Relaxed crystal structures

Ta3VO (Cm), relaxed in r2SCAN:
{"group": "Cm", "cell": {"a": 5.767, "b": 9.163, "c": 2.821, "beta": 102.33}, "sites": [["Ta", "4b", 0, 0.2415, 0], ["Ta", "2a", 0.7141, 0, 0.4279], ["V", "2a", 0.2831, 0, 0.6067], ["O", "2a", 0.0144, 0, 0.0241]]}
